Relaxed structures from a DFT study of Fe on Si's site at the 90° Shockley partial in Si (Fd-3m)

They can include metastable forms and reference structures, such as a clean host or a free molecule. Learned potentials proposed many of the starting structures, and made any amorphous part.

The defect in the dipole's cell (FeSi575, charge +1, net moment 3 μB), relaxed in r2SCAN:
576
Lattice="18.8602 -18.9094 0.0129 21.0645 18.9094 -0.0214 0 0 15.3992" pbc="T T T"
Si 19.65 -16.156 0.014
Si 21.836 -15.349 0.019
Si 15.065 -13.008 0.023
Si 21.736 -12.992 0.016
Si 17.287 -12.21 0.021
Si 23.922 -12.161 0.014
Si 10.545 -9.868 0.024
Si 17.258 -9.844 0.016
Si 23.898 -9.819 0.009
Si 12.783 -9.062 0.004
Si 19.484 -9.057 0.013
Si 19.517 -6.696 0.013
Si 26.128 -6.696 0
Si 8.26 -5.883 0.011
Si 15.069 -5.903 0.008
Si 21.745 -5.905 0.008
Si 28.341 -5.928 0.02
Si 28.387 -3.582 0.028
Si 15.168 -3.535 0.006
Si 21.85 -3.545 0.008
Si 3.689 -2.76 0.018
Si 17.441 -2.76 0.005
Si 24.085 -2.755 -0.002
Si 17.737 -0.409 0.013
Si 1.097 0.393 0.022
Si 20.254 2.747 0.005
Si 7.343 2.79 0.001
Si 13.743 2.895 0.017
Si 29.301 3.437 0.03
Si 22.503 3.542 0.003
Si 36.221 3.538 0.022
Si 15.951 3.606 0.007
Si 29.35 5.831 0.023
Si 16.013 5.942 0.009
Si 22.613 5.901 0.003
Si 31.598 6.638 0.008
Si 18.223 6.711 0.002
Si 24.856 6.678 0.006
Si 24.891 9.045 0.002
Si 11.643 9.065 -0.01
Si 18.247 9.058 0.002
Si 13.848 9.828 0.023
Si 20.457 9.844 -0.004
Si 27.125 9.829 0.015
Si 20.428 12.199 -0.01
Si 27.105 12.204 0.001
Si 16.023 12.94 -0.016
Si 22.636 12.99 -0.007
Si 22.547 15.348 -0.013
Si 18.112 16.125 -0.016
Si 3.36 -0.401 0.078
Si 7.634 0.428 0.072
Si 34.01 2.69 0.056
Si 13.827 12.162 0.054
Si 30.602 -2.847 0.154
Si 13.35 0.612 0.264
Si 31.142 -0.601 0.66
Si 11.137 0.616 1.256
Si 33.36 -0.618 1.637
Si 11.722 -3.427 1.807
Si 10.579 2.868 1.76
Si 16.343 -16.169 1.945
Si 18.543 -15.354 1.944
Si 18.416 -12.999 1.943
Si 25.024 -12.959 1.923
Si 13.882 -12.282 1.948
Si 20.626 -12.203 1.94
Si 13.886 -9.881 1.938
Si 20.594 -9.846 1.935
Si 27.187 -9.817 1.907
Si 16.125 -9.076 1.943
Si 29.406 -9.091 1.925
Si 9.425 -9.037 1.944
Si 22.803 -9.045 1.935
Si 29.402 -6.771 1.931
Si 16.163 -6.696 1.944
Si 22.832 -6.694 1.932
Si 9.434 -6.634 1.932
Si 18.41 -5.914 1.939
Si 25.048 -5.91 1.925
Si 11.687 -5.827 1.872
Si 25.137 -3.559 1.926
Si 4.84 -3.537 1.948
Si 18.516 -3.548 1.941
Si 33.756 -2.908 1.921
Si 20.767 -2.755 1.93
Si 14.058 -2.703 1.909
Si 21.043 -0.402 1.913
Si 27.603 -0.431 1.878
Si 23.314 0.388 1.862
Si 37.742 0.386 1.902
Si 23.612 2.738 1.917
Si 4.082 2.758 1.933
Si 16.964 2.755 1.937
Si 19.189 3.546 1.932
Si 25.902 3.492 1.913
Si 6.232 3.608 1.905
Si 12.712 3.731 1.922
Si 32.702 5.781 1.94
Si 19.294 5.902 1.928
Si 25.98 5.868 1.921
Si 12.734 6.039 1.931
Si 14.948 6.742 1.934
Si 21.518 6.696 1.927
Si 8.343 6.77 1.863
Si 28.262 9.031 1.939
Si 14.953 9.07 1.944
Si 21.555 9.055 1.925
Si 17.153 9.849 1.927
Si 23.78 9.844 1.925
Si 17.121 12.194 1.923
Si 23.759 12.208 1.922
Si 19.318 12.977 1.917
Si 25.982 13.007 1.927
Si 19.229 15.325 1.902
Si 21.413 16.133 1.912
Si 21.107 18.491 1.919
Si 31.596 -6.006 2.017
Si 27.353 -2.786 1.953
Si 7.063 -2.707 1.957
Si 14.529 -0.374 2.01
Si 4.487 0.412 2
Si 16.746 0.4 1.961
Si 30.319 2.647 2.025
Si 32.64 3.361 1.957
Si 28.239 6.633 1.961
Si 31.575 -3.681 2.088
Si 6.798 -0.341 2.107
Si 29.797 0.336 2.316
Si 11.235 -0.343 3.463
Si 34.379 0.343 3.601
Si 9.471 3.685 3.696
Si 26.09 -9.067 3.839
Si 12.772 -9.037 3.85
Si 26.094 -6.739 3.849
Si 12.792 -6.636 3.827
Si 24.072 -2.762 3.846
Si 10.662 -2.65 3.755
Si 36.631 -0.457 3.782
Si 24.291 -0.407 3.822
Si 1.116 0.396 3.847
Si 26.509 0.369 3.773
Fe 33.964 2.675 3.848
Si 13.684 2.783 3.828
Si 22.517 3.539 3.844
Si 22.624 5.903 3.847
Si 9.45 6.01 3.765
Si 24.87 6.683 3.844
Si 18.237 9.041 3.849
Si 24.908 9.059 3.846
Si 20.419 12.191 3.847
Si 27.148 12.252 3.848
Si 22.627 12.979 3.846
Si 22.529 15.335 3.84
Si 18.139 16.112 3.832
Si 19.659 -16.155 3.871
Si 21.844 -15.345 3.871
Si 15.025 -13.073 3.87
Si 21.733 -12.994 3.864
Si 17.265 -12.252 3.867
Si 23.927 -12.194 3.858
Si 10.539 -9.862 3.865
Si 17.246 -9.873 3.862
Si 23.89 -9.851 3.856
Si 19.476 -9.078 3.859
Si 19.513 -6.712 3.858
Si 28.31 -6.034 3.852
Si 15.053 -5.875 3.865
Si 21.739 -5.912 3.855
Si 8.323 -5.803 3.866
Si 28.33 -3.726 3.861
Si 21.845 -3.554 3.851
Si 34.83 -3.605 3.872
Si 15.127 -3.496 3.87
Si 8.314 -3.389 3.855
Si 3.664 -2.77 3.865
Si 17.42 -2.746 3.867
Si 3.346 -0.41 3.871
Si 17.721 -0.395 3.922
Si 13.431 0.425 3.902
Si 19.992 0.395 3.871
Si 20.267 2.747 3.854
Si 26.966 2.7 3.877
Si 7.298 2.893 3.857
Si 36.241 3.442 3.864
Si 15.9 3.555 3.857
Si 29.341 5.829 3.918
Si 15.991 5.908 3.859
Si 31.589 6.648 3.861
Si 18.206 6.689 3.851
Si 11.643 6.777 3.852
Si 11.639 9.097 3.858
Si 13.857 9.822 3.876
Si 20.447 9.835 3.851
Si 27.147 9.861 3.856
Si 13.844 12.146 3.907
Si 16.025 12.959 3.859
Si 30.465 -2.858 4.02
Si 29.294 3.433 3.984
Si 7.707 0.603 4.123
Si 29.909 -0.605 4.527
Si 9.91 0.607 5.125
Si 27.694 -0.609 5.521
Si 10.447 2.852 5.628
Si 11.712 -3.437 5.74
Si 33.445 -0.342 5.666
Si 37.728 0.378 5.713
Si 8.359 6.753 5.714
Si 21.127 18.499 5.749
Si 16.334 -16.176 5.812
Si 18.539 -15.363 5.8
Si 18.408 -13.006 5.795
Si 25.024 -12.942 5.797
Si 13.931 -12.216 5.791
Si 20.62 -12.212 5.789
Si 20.584 -9.855 5.787
Si 13.912 -9.837 5.772
Si 27.197 -9.822 5.759
Si 16.147 -9.055 5.784
Si 22.793 -9.061 5.78
Si 29.404 -9.054 5.792
Si 9.423 -9.042 5.794
Si 16.179 -6.686 5.779
Si 22.815 -6.714 5.781
Si 29.405 -6.729 5.799
Si 9.433 -6.643 5.788
Si 31.612 -5.98 5.837
Si 18.423 -5.91 5.781
Si 25.026 -5.942 5.774
Si 11.681 -5.835 5.765
Si 4.825 -3.553 5.782
Si 18.531 -3.55 5.779
Si 25.089 -3.607 5.776
Si 27.298 -2.892 5.766
Si 20.78 -2.754 5.778
Si 7.033 -2.709 5.772
Si 14.019 -2.698 5.819
Si 33.716 -2.743 5.753
Si 21.061 -0.403 5.789
Si 4.326 0.406 5.824
Si 16.587 0.406 5.845
Si 23.299 0.401 5.77
Si 16.951 2.749 5.784
Si 4.086 2.77 5.785
Si 23.591 2.752 5.78
Si 19.185 3.539 5.775
Si 25.861 3.529 5.782
Si 6.243 3.631 5.802
Si 12.659 3.585 5.754
Si 32.812 3.578 5.77
Si 12.702 5.931 5.762
Si 19.292 5.899 5.776
Si 25.964 5.895 5.781
Si 32.757 5.927 5.797
Si 14.914 6.698 5.784
Si 21.52 6.687 5.773
Si 28.217 6.671 5.813
Si 14.936 9.039 5.798
Si 21.555 9.047 5.773
Si 28.253 9.054 5.79
Si 17.145 9.818 5.775
Si 23.781 9.832 5.773
Si 17.124 12.161 5.77
Si 23.755 12.196 5.769
Si 19.314 12.978 5.773
Si 25.975 12.992 5.772
Si 19.23 15.334 5.771
Si 21.419 16.137 5.768
Si 31.594 -3.65 5.888
Si 6.533 -0.375 5.885
Si 14.265 -0.335 5.947
Si 30.615 2.7 5.89
Si 31.243 0.401 6.155
Si 9.818 -0.374 7.31
Si 26.772 0.334 7.536
Si 10.412 -2.683 7.598
Si 24.45 -0.41 7.638
Si 34.53 0.39 7.59
Si 9.467 3.678 7.588
Si 9.441 6.001 7.641
Si 19.655 -16.156 7.729
Si 21.841 -15.348 7.723
Si 15.071 -12.997 7.72
Si 21.737 -12.992 7.716
Si 17.292 -12.204 7.721
Si 23.923 -12.16 7.712
Si 10.54 -9.848 7.727
Si 17.261 -9.839 7.715
Si 23.898 -9.818 7.708
Si 12.783 -9.056 7.701
Si 19.486 -9.054 7.713
Si 26.107 -9.035 7.684
Si 12.815 -6.67 7.676
Si 19.518 -6.693 7.712
Si 26.129 -6.695 7.698
Si 8.261 -5.883 7.713
Si 15.07 -5.9 7.706
Si 21.746 -5.903 7.708
Si 28.342 -5.926 7.719
Si 28.389 -3.58 7.725
Si 34.806 -3.61 7.662
Si 8.189 -3.51 7.7
Si 15.169 -3.533 7.704
Si 21.852 -3.543 7.708
Si 3.689 -2.76 7.721
Si 17.441 -2.759 7.704
Si 24.087 -2.753 7.699
Si 17.737 -0.408 7.712
Si 36.735 -0.412 7.663
Si 1.097 0.392 7.737
Si 19.975 0.396 7.693
Si 20.254 2.747 7.705
Si 27.01 2.696 7.668
Si 34.016 2.722 7.682
Si 7.343 2.79 7.703
Si 13.743 2.895 7.716
Si 22.503 3.543 7.705
Si 36.23 3.55 7.705
Si 15.952 3.606 7.706
Si 29.348 5.837 7.726
Si 16.013 5.942 7.708
Si 22.613 5.901 7.704
Si 11.646 6.745 7.682
Si 18.224 6.711 7.702
Si 24.856 6.678 7.708
Si 31.587 6.668 7.723
Si 24.891 9.045 7.705
Si 11.644 9.068 7.689
Si 18.247 9.058 7.703
Si 13.849 9.833 7.721
Si 20.457 9.845 7.699
Si 27.125 9.83 7.717
Si 20.427 12.2 7.698
Si 27.105 12.205 7.704
Si 16.02 12.958 7.677
Si 22.636 12.99 7.696
Si 22.546 15.349 7.695
Si 18.111 16.132 7.686
Si 30.602 -2.841 7.849
Si 3.36 -0.401 7.784
Si 7.635 0.428 7.773
Si 29.311 3.442 7.752
Si 13.828 12.169 7.752
Si 13.35 0.612 7.963
Si 31.144 -0.595 8.341
Si 11.137 0.616 8.956
Si 33.346 -0.595 9.344
Si 11.722 -3.427 9.507
Si 10.579 2.868 9.46
Si 16.323 -16.149 9.647
Si 18.526 -15.347 9.646
Si 18.422 -12.99 9.642
Si 25.024 -12.958 9.623
Si 13.895 -12.256 9.643
Si 20.63 -12.199 9.639
Si 13.892 -9.864 9.633
Si 20.597 -9.842 9.634
Si 27.187 -9.816 9.606
Si 16.132 -9.065 9.642
Si 29.405 -9.09 9.624
Si 22.805 -9.042 9.634
Si 29.402 -6.77 9.63
Si 16.166 -6.688 9.643
Si 22.835 -6.691 9.632
Si 9.435 -6.632 9.636
Si 18.413 -5.909 9.638
Si 25.051 -5.908 9.624
Si 11.689 -5.826 9.572
Si 25.142 -3.555 9.625
Si 18.518 -3.545 9.64
Si 33.752 -2.885 9.615
Si 20.768 -2.753 9.629
Si 14.059 -2.703 9.609
Si 21.044 -0.401 9.612
Si 27.613 -0.425 9.579
Si 23.315 0.389 9.562
Si 37.716 0.402 9.616
Si 23.613 2.739 9.618
Si 4.082 2.759 9.639
Si 16.963 2.755 9.636
Si 32.724 3.394 9.623
Si 19.188 3.546 9.631
Si 25.904 3.492 9.617
Si 6.233 3.609 9.607
Si 12.713 3.732 9.621
Si 32.716 5.807 9.626
Si 19.293 5.902 9.628
Si 25.981 5.868 9.623
Si 12.733 6.039 9.63
Si 14.948 6.743 9.633
Si 21.518 6.695 9.628
Si 8.342 6.77 9.562
Si 28.263 9.032 9.641
Si 14.952 9.072 9.642
Si 21.555 9.055 9.627
Si 23.779 9.844 9.627
Si 17.15 9.855 9.623
Si 17.115 12.201 9.618
Si 23.759 12.209 9.625
Si 19.312 12.987 9.62
Si 25.982 13.008 9.629
Si 19.216 15.337 9.612
Si 21.402 16.14 9.615
Si 21.088 18.498 9.627
Si 9.425 -9.033 9.654
Si 31.594 -6.001 9.715
Si 4.84 -3.536 9.651
Si 27.359 -2.782 9.653
Si 7.063 -2.707 9.658
Si 14.53 -0.375 9.709
Si 4.488 0.413 9.704
Si 16.746 0.4 9.66
Si 30.378 2.651 9.726
Si 28.241 6.634 9.666
Si 31.577 -3.675 9.782
Si 6.799 -0.34 9.809
Si 29.812 0.343 10.011
Si 11.236 -0.343 11.163
Si 34.257 0.341 11.367
Si 9.472 3.685 11.395
Si 26.089 -9.068 11.538
Si 26.093 -6.74 11.549
Si 12.793 -6.635 11.527
Si 24.076 -2.759 11.546
Si 10.663 -2.651 11.455
Si 24.293 -0.405 11.521
Si 36.569 -0.418 11.482
Si 1.109 0.403 11.546
Si 26.511 0.37 11.471
Si 33.986 2.703 11.53
Si 13.684 2.782 11.527
Si 22.515 3.539 11.542
Si 36.208 3.531 11.542
Si 22.624 5.902 11.547
Si 9.449 6.01 11.464
Si 18.204 6.691 11.55
Si 24.869 6.683 11.544
Si 18.234 9.043 11.546
Si 24.909 9.059 11.546
Si 20.444 9.837 11.55
Si 20.415 12.193 11.545
Si 27.149 12.253 11.548
Si 22.623 12.983 11.545
Si 22.524 15.339 11.539
Si 18.111 16.145 11.534
Si 19.647 -16.149 11.572
Si 21.834 -15.343 11.571
Si 15.062 -13.013 11.564
Si 21.734 -12.992 11.564
Si 17.286 -12.216 11.565
Si 23.926 -12.193 11.558
Si 10.546 -9.871 11.569
Si 17.261 -9.851 11.562
Si 23.89 -9.85 11.556
Si 19.486 -9.062 11.559
Si 12.775 -9.035 11.551
Si 19.521 -6.702 11.557
Si 28.309 -6.037 11.551
Si 15.054 -5.873 11.566
Si 21.745 -5.906 11.555
Si 8.324 -5.802 11.569
Si 28.332 -3.729 11.559
Si 34.818 -3.607 11.567
Si 15.128 -3.496 11.571
Si 21.849 -3.55 11.551
Si 8.315 -3.388 11.557
Si 3.66 -2.768 11.564
Si 17.42 -2.745 11.567
Si 3.341 -0.408 11.57
Si 17.721 -0.395 11.621
Si 13.432 0.424 11.601
Si 19.992 0.395 11.57
Si 20.265 2.747 11.553
Si 26.98 2.698 11.574
Si 7.299 2.893 11.558
Si 15.9 3.555 11.556
Si 29.351 5.822 11.617
Si 15.99 5.908 11.557
Si 31.603 6.633 11.563
Si 11.642 6.776 11.551
Si 11.637 9.096 11.557
Si 13.855 9.821 11.575
Si 27.147 9.861 11.557
Si 13.841 12.145 11.605
Si 16.02 12.96 11.555
Si 30.466 -2.866 11.719
Si 29.318 3.424 11.678
Si 7.709 0.604 11.824
Si 29.909 -0.615 12.223
Si 9.911 0.607 12.824
Si 27.693 -0.613 13.217
Si 10.447 2.852 13.328
Si 11.712 -3.438 13.441
Si 33.414 -0.427 13.401
Si 37.705 0.392 13.4
Si 8.356 6.75 13.415
Si 21.109 18.506 13.44
Si 16.296 -16.161 13.495
Si 18.506 -15.36 13.496
Si 18.41 -13.001 13.493
Si 25.022 -12.943 13.497
Si 13.938 -12.212 13.491
Si 20.62 -12.21 13.49
Si 20.585 -9.854 13.488
Si 13.913 -9.836 13.475
Si 27.194 -9.826 13.459
Si 9.427 -9.05 13.494
Si 16.148 -9.053 13.485
Si 22.794 -9.06 13.48
Si 29.399 -9.062 13.493
Si 16.18 -6.685 13.48
Si 22.816 -6.714 13.481
Si 29.397 -6.739 13.499
Si 9.435 -6.648 13.489
Si 31.602 -5.997 13.539
Si 18.424 -5.909 13.481
Si 25.027 -5.943 13.474
Si 11.683 -5.836 13.467
Si 4.824 -3.553 13.479
Si 25.09 -3.607 13.476
Si 18.531 -3.549 13.479
Si 27.3 -2.895 13.465
Si 20.78 -2.753 13.478
Si 33.706 -2.79 13.472
Si 7.032 -2.708 13.471
Si 14.019 -2.698 13.519
Si 21.061 -0.403 13.488
Si 4.326 0.408 13.52
Si 16.587 0.406 13.545
Si 23.299 0.401 13.468
Si 16.951 2.749 13.484
Si 4.084 2.771 13.481
Si 23.59 2.751 13.476
Si 19.184 3.539 13.475
Si 25.86 3.528 13.473
Si 32.85 3.508 13.504
Si 6.24 3.631 13.5
Si 12.659 3.585 13.454
Si 12.702 5.931 13.462
Si 19.291 5.9 13.474
Si 25.966 5.893 13.479
Si 32.781 5.879 13.487
Si 14.914 6.698 13.483
Si 21.519 6.686 13.472
Si 28.221 6.667 13.509
Si 14.935 9.038 13.496
Si 21.554 9.046 13.47
Si 28.255 9.051 13.488
Si 17.143 9.818 13.473
Si 23.779 9.832 13.471
Si 17.121 12.16 13.466
Si 23.754 12.197 13.466
Si 19.308 12.984 13.468
Si 25.974 12.992 13.47
Si 19.221 15.341 13.459
Si 21.409 16.143 13.464
Si 31.58 -3.673 13.592
Si 6.533 -0.374 13.582
Si 14.265 -0.336 13.648
Si 30.627 2.68 13.59
Si 31.23 0.374 13.87
Si 9.818 -0.374 15.009
Si 26.769 0.33 15.232
Si 10.412 -2.683 15.297
Si 24.447 -0.412 15.336
Si 34.53 0.367 15.285
Si 9.467 3.677 15.287
Si 9.441 6 15.341
Si 26.106 -9.036 15.385
Si 12.814 -6.674 15.379
Si 34.813 -3.633 15.37
Si 8.189 -3.51 15.398
Si 36.737 -0.419 15.356
Si 19.975 0.396 15.393
Si 27.001 2.691 15.36
Si 11.646 6.742 15.382
